Relaxed crystal structures

YbFeO3 (Pnma), relaxed in r2SCAN+U:
{"group": "Pnma", "cell": {"a": 5.562, "b": 7.579, "c": 5.237}, "sites": [["Yb", "4c", 0.0703, 0.25, 0.4782], ["Fe", "4a", 0, 0, 0], ["O", "4c", 0.4537, 0.25, 0.6214], ["O", "8d", 0.1947, 0.5624, 0.6912]]}

Fe3(PO4)2Cl3 (P-1), relaxed in r2SCAN+U:
{"group": "P-1", "cell": {"a": 10.413, "b": 5.34, "c": 14.799, "alpha": 86.73, "beta": 87.49, "gamma": 56.8}, "sites": [["Fe", "2i", 0.1606, 0.0061, -0.0106], ["Fe", "2i", 0.1647, 0.5007, 0.2722], ["Fe", "2i", 0.6408, 0.5594, 0.2835], ["P", "2i", 0.3254, 0.8372, 0.1874], ["P", "2i", 0.814, 0.8847, 0.215], ["Cl", "2i", 0.8986, 0.3566, 0.0217], ["Cl", "2i", 0.122, 0.5789, 0.4139], ["Cl", "2i", 0.5303, 0.7473, 0.41], ["O", "2i", 0.2804, 0.9145, 0.0853], ["O", "2i", 0.746, 0.9997, 0.1175], ["O", "2i", 0.2193, 0.1169, 0.2401], ["O", "2i", 0.3069, 0.5814, 0.2187], ["O", "2i", 0.493, 0.7382, 0.1907], ["O", "2i", 0.7299, 0.1437, 0.278], ["O", "2i", 0.7933, 0.6315, 0.2452], ["O", "2i", 0.9848, 0.7672, 0.2042]]}
